Relaxed surfaces of Ge2Hf2TeSb (P4/nmm)

Miller indices refer to the conventional cell with roughly a = 3.8 Å, c = 17.0 Å. A slab's termination, or an adsorbate's site, needn't be the most stable one. Unless it was free, the lattice is the bulk crystal's, which may come from another functional.

A (001) slab (4 Ge, 4 Hf, 2 Sb and 2 Te atoms), relaxed in r2SCAN+rVV10:
12
Lattice="3.8139 0 0 0 3.8139 0 0 0 30.0331" pbc="T T F"
Te 0.953 0.953 7.364
Hf 2.86 2.86 8.648
Ge 2.86 0.953 10.765
Ge 0.953 2.86 10.765
Hf 0.953 0.953 12.869
Sb 2.86 2.86 14.058
Sb 0.953 0.953 15.976
Hf 2.86 2.86 17.164
Ge 2.86 0.953 19.268
Ge 0.953 2.86 19.268
Hf 0.953 0.953 21.385
Te 2.86 2.86 22.669

A (110) slab (16 Ge, 16 Hf, 8 Sb and 8 Te atoms), relaxed in r2SCAN+rVV10:
48
Lattice="5.3937 0 0 0 17.1895 0 0 0 25.7875" pbc="T T F"
Ge 1.754 4.52 7.845
Ge 0.943 12.669 7.845
Te 0.001 1.165 8.518
Sb 2.802 7.199 8.521
Sb 5.289 9.991 8.521
Te 2.696 16.024 8.518
Hf 2.713 2.168 8.996
Hf 0.102 6.386 9.016
Hf 2.595 10.803 9.016
Hf 5.377 15.022 8.996
Ge 4.099 4.266 10.182
Ge 3.991 12.924 10.182
Ge 1.344 4.25 10.329
Ge 1.352 12.939 10.329
Te 2.708 0.995 11.537
Hf 0.015 2.127 11.53
Hf 2.724 6.445 11.534
Sb 0.045 7.655 11.545
Sb 2.652 9.535 11.545
Hf 5.367 10.745 11.534
Hf 2.682 15.062 11.53
Te 5.383 16.194 11.537
Ge 4.082 4.298 12.798
Ge 4.009 12.891 12.798
Ge 1.385 4.298 12.989
Ge 1.312 12.891 12.989
Sb 2.742 7.655 14.242
Sb 5.349 9.535 14.242
Te 0.011 0.995 14.251
Hf 2.712 2.127 14.257
Hf 0.027 6.445 14.253
Hf 2.67 10.745 14.253
Hf 5.378 15.062 14.257
Te 2.686 16.194 14.251
Ge 4.041 4.25 15.459
Ge 4.049 12.939 15.459
Ge 1.402 4.266 15.605
Ge 1.294 12.924 15.605
Hf 0.017 2.168 16.792
Hf 2.799 6.386 16.772
Hf 5.292 10.803 16.772
Hf 2.68 15.022 16.792
Te 2.698 1.165 17.27
Sb 0.105 7.199 17.267
Sb 2.592 9.991 17.267
Te 5.393 16.024 17.27
Ge 4.451 4.52 17.942
Ge 3.64 12.669 17.942

A (102) slab (12 Ge, 12 Hf, 6 Sb and 6 Te atoms), relaxed in r2SCAN+rVV10:
36
Lattice="3.8139 0 0 0 18.806 0 0 0 24.59" pbc="T T F"
Te 0.953 14.58 7.281
Sb 0.953 5.229 7.638
Ge 0.953 1.071 7.94
Ge 0.953 10.638 7.874
Hf 2.86 12.813 8.7
Hf 2.86 3.186 8.865
Hf 0.953 8.051 8.879
Hf 0.953 17.317 8.95
Ge 2.86 10.035 9.544
Ge 2.86 0.491 9.617
Sb 2.86 6.09 9.943
Te 2.86 15.506 10.105
Te 0.953 12.88 10.943
Sb 0.953 3.455 11.041
Ge 0.953 9.103 11.431
Ge 0.953 18.464 11.517
Hf 2.86 1.621 12.33
Hf 0.953 6.356 12.26
Hf 2.86 11.051 12.256
Hf 0.953 15.732 12.334
Ge 2.86 8.319 13.073
Ge 2.86 17.68 13.159
Sb 2.86 4.522 13.549
Te 2.86 13.903 13.647
Te 0.953 11.277 14.485
Sb 0.953 1.887 14.647
Ge 0.953 7.486 14.973
Ge 0.953 16.748 15.046
Hf 2.86 9.466 15.639
Hf 0.953 4.791 15.725
Hf 2.86 18.732 15.711
Hf 0.953 13.97 15.89
Ge 2.86 6.906 16.65
Ge 2.86 16.145 16.716
Sb 2.86 2.748 16.952
Te 2.86 12.203 17.309

A (112) slab (16 Ge, 16 Hf, 8 Sb and 8 Te atoms), relaxed in r2SCAN+rVV10:
48
Lattice="5.3937 0 0 0 18.0159 0 0 0 25.3213" pbc="T T F"
Te 2.678 17.547 7.53
Sb 5.34 8.564 7.574
Ge 4.407 11.237 7.839
Ge 4.257 2.782 7.899
Hf 5.379 0.299 8.303
Hf 2.664 9.175 8.362
Sb 0.016 5.028 9.45
Te 2.658 14.085 9.46
Hf 2.701 4.144 9.706
Hf 5.369 13.061 9.696
Ge 1.341 1.761 10.132
Ge 4.014 1.72 10.211
Ge 1.33 10.743 10.202
Te 5.374 16.15 10.174
Sb 2.657 7.12 10.304
Ge 3.956 10.72 10.286
Hf 2.679 17.283 10.589
Hf 5.342 8.285 10.654
Hf 5.366 3.355 12.074
Hf 2.676 12.353 12.119
Ge 1.345 0.899 12.545
Sb 2.677 4.441 12.527
Te 5.374 13.409 12.516
Ge 1.308 9.894 12.622
Ge 4.005 0.855 12.7
Sb 5.374 6.308 12.795
Ge 4.042 9.85 12.777
Te 2.677 15.356 12.806
Hf 2.669 7.394 13.248
Hf 5.373 16.412 13.202
Hf 2.645 2.464 14.667
Hf 5.376 11.482 14.732
Ge 1.259 0.03 15.036
Sb 5.354 3.629 15.018
Ge 4.027 0.006 15.119
Ge 1.318 9.029 15.11
Te 2.677 12.615 15.147
Ge 4.038 8.989 15.19
Hf 0.004 6.605 15.616
Hf 2.672 15.704 15.626
Sb 2.713 5.721 15.872
Te 5.354 14.68 15.861
Hf 5.361 1.574 16.959
Hf 2.682 10.45 17.018
Ge 1.56 7.968 17.423
Ge 1.71 17.528 17.482
Sb 2.643 2.186 17.747
Te 5.375 11.218 17.792

A (112) slab (16 Ge, 16 Hf, 8 Sb and 8 Te atoms), relaxed in r2SCAN+rVV10:
48
Lattice="5.3937 0 0 0 18.0159 0 0 0 24.0472" pbc="T T F"
Sb 0 4.415 7.211
Te 2.697 13.987 7.475
Hf 2.697 4.023 7.727
Hf 0 12.995 7.829
Ge 1.356 1.568 8.081
Ge 4.038 1.568 8.081
Te 0 16.15 8.149
Ge 1.326 10.602 8.274
Ge 4.068 10.602 8.274
Sb 2.697 7.116 8.402
Hf 2.697 17.163 8.788
Hf 0 8.221 8.989
Hf 0 3.333 10.072
Hf 2.697 12.306 10.138
Sb 2.697 4.506 10.413
Te 0 13.383 10.52
Ge 1.368 0.899 10.622
Ge 4.026 0.899 10.622
Ge 1.341 9.881 10.821
Ge 4.053 9.881 10.821
Sb 0 6.244 11.049
Te 2.697 15.348 10.965
Hf 0 16.466 11.214
Hf 2.697 7.425 11.417
Hf 2.697 2.517 12.63
Hf 0 11.492 12.833
Sb 0 3.698 12.998
Te 2.697 12.61 13.082
Ge 1.341 0.061 13.226
Ge 4.053 0.061 13.226
Ge 1.368 9.043 13.425
Ge 4.026 9.043 13.425
Te 0 14.575 13.527
Sb 2.697 5.435 13.634
Hf 2.697 15.652 13.909
Hf 0 6.609 13.975
Hf 0 1.72 15.058
Hf 2.697 10.795 15.259
Sb 2.697 2.826 15.645
Ge 1.326 17.355 15.773
Ge 4.068 17.355 15.773
Te 0 11.807 15.898
Ge 1.356 8.373 15.966
Ge 4.038 8.373 15.966
Hf 0 14.963 16.218
Hf 2.697 5.918 16.32
Te 2.697 13.97 16.572
Sb 0 5.527 16.837

A (113) slab (20 Ge, 20 Hf, 10 Sb and 10 Te atoms), relaxed in r2SCAN+rVV10:
60
Lattice="5.3937 0 0 2.6969 18.9984 0 0 0 26.5857" pbc="T T F"
Sb 2.696 4.667 7.363
Te 5.394 17.276 7.439
Ge 1.323 1.654 7.738
Ge 4.071 1.654 7.739
Hf 5.393 4.144 7.79
Hf 2.697 18.22 8.156
Te 5.394 13.652 8.688
Sb 5.394 7.071 8.788
Hf 2.697 12.749 8.978
Ge 4.047 10.376 9.142
Ge 6.741 10.376 9.142
Hf 2.697 7.939 9.494
Te 2.697 15.875 9.823
Hf 2.697 3.02 9.917
Ge 1.344 0.541 10.205
Ge 4.05 0.541 10.204
Hf 5.394 17.012 10.38
Sb 5.394 4.088 10.53
Hf 5.394 11.819 11.235
Sb 2.697 5.759 11.302
Ge 1.368 9.344 11.564
Ge 4.026 9.344 11.564
Te 2.697 12.858 11.712
Hf 5.394 6.859 11.831
Te 5.394 14.787 12.35
Hf 5.394 1.821 12.387
Ge 4.056 18.324 12.575
Ge 6.731 18.324 12.575
Sb 2.697 2.86 12.823
Hf 2.697 15.833 12.848
Hf 2.697 10.679 13.738
Sb 5.394 4.654 13.762
Ge 1.337 8.188 14.011
Ge 4.057 8.188 14.011
Hf 2.697 5.692 14.199
Te 5.394 11.725 14.236
Hf 2.697 0.654 14.754
Te 2.697 13.653 14.874
Ge 4.026 17.168 15.022
Ge 6.761 17.168 15.022
Sb 5.393 1.754 15.284
Hf 5.394 14.693 15.351
Sb 2.697 3.425 16.056
Hf 5.394 9.5 16.205
Ge 1.353 6.972 16.381
Ge 4.041 6.972 16.381
Hf 5.394 4.494 16.668
Te 2.697 10.637 16.763
Hf 2.697 18.573 17.092
Ge 4.046 16.136 17.444
Ge 6.741 16.136 17.444
Hf 2.697 13.762 17.608
Sb 2.696 0.443 17.798
Te 5.394 12.859 17.898
Hf 2.697 8.292 18.43
Hf 2.698 3.369 18.796
Ge 1.374 5.86 18.848
Ge 4.02 5.86 18.847
Te 5.394 9.236 19.147
Sb 5.395 2.847 19.223

A (111) slab (16 Ge, 16 Hf, 8 Sb and 8 Te atoms), relaxed in r2SCAN+rVV10:
48
Lattice="5.3937 0 0 2.6969 17.3998 0 0 0 25.3229" pbc="T T F"
Te 5.394 0.841 7.092
Hf 2.697 1.615 7.846
Sb 2.697 6.85 8.246
Ge 4.068 12.167 8.363
Ge 6.72 12.167 8.363
Hf 5.394 5.842 8.501
Sb 5.394 9.189 8.734
Ge 1.352 3.521 9.173
Ge 4.042 3.521 9.173
Hf 2.697 9.964 9.197
Te 2.697 15.138 9.621
Hf 5.394 14.075 9.857
Te 5.394 17.259 9.961
Hf 5.394 1.117 10.169
Hf 2.697 5.389 10.935
Ge 4.042 11.851 10.915
Ge 6.746 11.851 10.915
Sb 5.394 6.568 11.145
Sb 2.697 8.39 11.564
Ge 1.344 3.029 11.783
Ge 4.05 3.029 11.783
Hf 5.394 9.549 11.757
Hf 2.697 13.813 12.425
Te 5.394 14.92 12.639
Te 2.697 16.953 12.683
Hf 2.697 0.661 12.898
Ge 4.05 11.445 13.54
Ge 6.738 11.445 13.54
Hf 5.394 4.924 13.565
Sb 2.697 6.083 13.759
Sb 5.394 7.906 14.178
Ge 1.352 2.623 14.407
Ge 4.042 2.623 14.407
Hf 2.697 9.085 14.388
Hf 5.394 13.357 15.153
Te 2.697 14.614 15.362
Hf 5.394 0.399 15.466
Te 5.394 16.735 15.702
Hf 2.697 4.51 16.126
Ge 4.042 10.952 16.15
Ge 6.745 10.952 16.15
Sb 5.394 5.284 16.589
Hf 5.394 8.632 16.822
Ge 1.326 2.307 16.96
Ge 4.068 2.307 16.96
Sb 2.697 7.623 17.077
Hf 2.697 12.859 17.477
Te 5.394 13.633 18.23

A (110) slab (16 Ge, 16 Hf, 8 Sb and 8 Te atoms), relaxed in r2SCAN+rVV10 with the first 24 atoms held:
48
Lattice="5.3937 0 0 0 17.1895 0 0 0 24.439" pbc="T T F"
Ge 1.348 4.345 10.197
Ge 4.045 4.345 10.197
Ge 1.348 12.844 10.197
Ge 4.045 12.844 10.197
Te 2.697 1.078 11.545
Hf 0 2.217 11.545
Hf 2.697 6.452 11.545
Sb 0 7.632 11.545
Sb 2.697 9.558 11.545
Hf 0 10.738 11.545
Hf 2.697 14.972 11.545
Te 0 16.111 11.545
Ge 1.348 4.345 12.894
Ge 4.045 4.345 12.894
Ge 1.348 12.844 12.894
Ge 4.045 12.844 12.894
Te 0 1.078 14.242
Hf 2.697 2.217 14.242
Hf 0 6.452 14.242
Sb 2.697 7.632 14.242
Sb 0 9.558 14.242
Hf 2.697 10.738 14.242
Hf 0 14.972 14.242
Te 2.697 16.111 14.242
Ge 1.34 4.376 7.644
Ge 4.054 4.376 7.644
Ge 1.357 12.813 7.644
Ge 4.037 12.813 7.644
Te 0 1.112 8.597
Sb 2.697 7.314 8.611
Sb 0 9.875 8.611
Te 2.697 16.078 8.597
Hf 2.697 2.231 8.9
Hf 0 14.959 8.9
Hf 0 6.446 8.956
Hf 2.697 10.743 8.956
Ge 1.357 4.32 15.67
Ge 4.037 4.32 15.67
Ge 1.34 12.87 15.67
Ge 4.054 12.87 15.67
Hf 0 2.162 16.71
Hf 2.697 6.536 16.746
Hf 0 10.654 16.746
Hf 2.697 15.028 16.71
Sb 0 7.359 17.174
Sb 2.697 9.831 17.174
Te 2.697 1.214 17.251
Te 0 15.976 17.251

A (113) slab (20 Ge, 20 Hf, 10 Sb and 10 Te atoms), relaxed in r2SCAN+rVV10:
60
Lattice="5.3937 0 0 2.6969 18.9984 0 0 0 26.6489" pbc="T T F"
Te 2.697 12.702 7.56
Sb 2.697 5.693 7.668
Hf 5.394 11.69 7.805
Ge 1.33 9.231 7.906
Ge 4.064 9.231 7.906
Hf 5.394 6.771 8.342
Sb 2.697 2.801 8.465
Te 5.394 14.811 8.569
Hf 5.394 1.828 8.932
Ge 4.019 18.296 8.996
Ge 6.769 18.296 8.996
Hf 2.697 15.808 9.313
Hf 2.697 10.696 9.982
Sb 5.394 4.57 10.14
Ge 1.345 8.195 10.358
Ge 4.049 8.195 10.358
Te 5.394 11.736 10.53
Hf 2.697 5.684 10.631
Hf 2.697 0.705 11.145
Te 2.697 13.631 11.18
Ge 4.033 17.193 11.39
Ge 6.755 17.193 11.39
Sb 5.394 1.728 11.697
Hf 5.394 14.667 11.667
Hf 5.394 9.538 12.511
Sb 2.697 3.444 12.56
Ge 1.356 7.039 12.811
Ge 4.038 7.039 12.811
Te 2.697 10.58 12.897
Hf 5.394 4.546 13.063
Hf 2.697 18.52 13.586
Te 5.394 12.486 13.752
Ge 4.053 16.027 13.838
Ge 6.735 16.027 13.838
Sb 2.697 0.624 14.088
Hf 2.697 13.529 14.138
Sb 5.394 2.34 14.952
Hf 2.697 8.399 14.982
Ge 1.336 5.873 15.258
Ge 4.058 5.873 15.258
Hf 2.697 3.364 15.504
Te 5.394 9.435 15.469
Hf 5.394 17.382 16.018
Te 2.697 11.33 16.119
Ge 4.042 14.871 16.291
Ge 6.745 14.871 16.291
Sb 2.697 18.497 16.509
Hf 5.394 12.37 16.667
Hf 5.394 7.259 17.336
Hf 5.394 2.24 17.717
Ge 1.322 4.77 17.653
Ge 4.072 4.77 17.653
Te 2.697 8.255 18.08
Sb 2.697 1.267 18.183
Hf 2.697 16.295 18.307
Ge 4.027 13.835 18.743
Ge 6.761 13.835 18.743
Hf 2.697 11.376 18.844
Sb 5.394 17.373 18.981
Te 5.394 10.364 19.089

A (223) slab (32 Ge, 32 Hf, 16 Sb and 16 Te atoms), relaxed in r2SCAN+rVV10 with the first 36 atoms held:
96
Lattice="5.3937 0 0 2.6969 35.3182 0 0 0 25.2039" pbc="T T F"
Hf 5.394 4.118 10.798
Te 2.697 16.237 10.88
Ge 1.348 10.649 10.95
Ge 4.045 10.649 10.95
Sb 2.697 5.267 11.069
Hf 5.394 17.346 11.141
Hf 5.394 30.38 11.438
Sb 5.394 7.141 11.51
Ge 1.348 1.759 11.628
Ge 4.045 1.759 11.628
Te 2.697 31.489 11.699
Hf 2.697 8.29 11.78
Hf 2.697 21.468 12.111
Te 5.394 33.588 12.193
Ge 4.045 28 12.263
Ge 6.742 28 12.263
Sb 5.394 22.617 12.381
Hf 2.697 34.697 12.454
Hf 5.394 12.412 12.75
Sb 2.697 24.491 12.823
Ge 4.045 19.109 12.941
Ge 6.742 19.109 12.941
Te 2.697 13.521 13.011
Hf 5.394 25.64 13.093
Hf 2.697 3.5 13.424
Te 5.394 15.62 13.505
Ge 1.348 10.032 13.575
Ge 4.045 10.032 13.575
Sb 5.394 4.649 13.694
Hf 2.697 16.728 13.766
Sb 2.697 6.523 14.135
Hf 2.697 29.762 14.063
Ge 1.348 1.141 14.254
Ge 4.045 1.141 14.254
Te 5.394 30.871 14.324
Hf 5.394 7.672 14.405
Te 2.697 14.595 7.413
Sb 2.697 25.693 7.556
Hf 5.394 13.612 7.82
Ge 4.081 20.269 7.8
Ge 6.707 20.269 7.8
Sb 5.394 5.032 7.869
Te 5.394 16.903 8.035
Hf 5.394 26.687 8.181
Hf 2.697 4.66 8.413
Ge 1.322 11.238 8.368
Ge 4.072 11.238 8.368
Hf 2.697 17.94 8.579
Te 5.394 32.035 8.728
Sb 2.697 7.758 8.775
Sb 2.697 22.843 8.802
Ge 1.361 2.228 9.023
Ge 4.033 2.228 9.023
Hf 2.697 30.996 9.046
Hf 5.394 8.878 9.231
Te 2.697 34.178 9.324
Ge 4.055 28.653 9.537
Ge 6.733 28.653 9.537
Hf 5.394 22.018 9.601
Hf 5.394 35.202 9.884
Hf 2.697 13.063 10.118
Ge 4.025 19.697 10.345
Ge 6.762 19.697 10.345
Sb 5.394 24.959 10.28
Te 5.394 14.223 10.468
Hf 2.697 26.273 10.508
Hf 5.394 20.835 14.696
Te 2.697 32.885 14.736
Sb 2.697 22.149 14.924
Ge 4.066 27.411 14.858
Ge 6.722 27.411 14.858
Hf 5.394 34.046 15.086
Hf 2.697 11.906 15.32
Hf 2.697 25.09 15.603
Ge 4.036 18.455 15.667
Ge 6.752 18.455 15.667
Te 5.394 12.93 15.88
Hf 5.394 2.912 15.973
Ge 1.361 9.562 16.181
Ge 4.033 9.562 16.181
Hf 5.394 16.112 16.158
Sb 2.697 4.032 16.429
Sb 5.394 24.266 16.402
Te 2.697 15.073 16.476
Hf 5.394 29.169 16.625
Ge 1.322 0.552 16.836
Ge 4.072 0.552 16.836
Hf 2.697 7.13 16.791
Hf 2.697 20.421 17.023
Te 2.697 30.205 17.169
Sb 5.394 6.758 17.335
Ge 4.01 26.839 17.403
Ge 6.777 26.839 17.403
Hf 2.697 33.496 17.384
Sb 5.394 21.415 17.647
Te 5.394 32.513 17.791
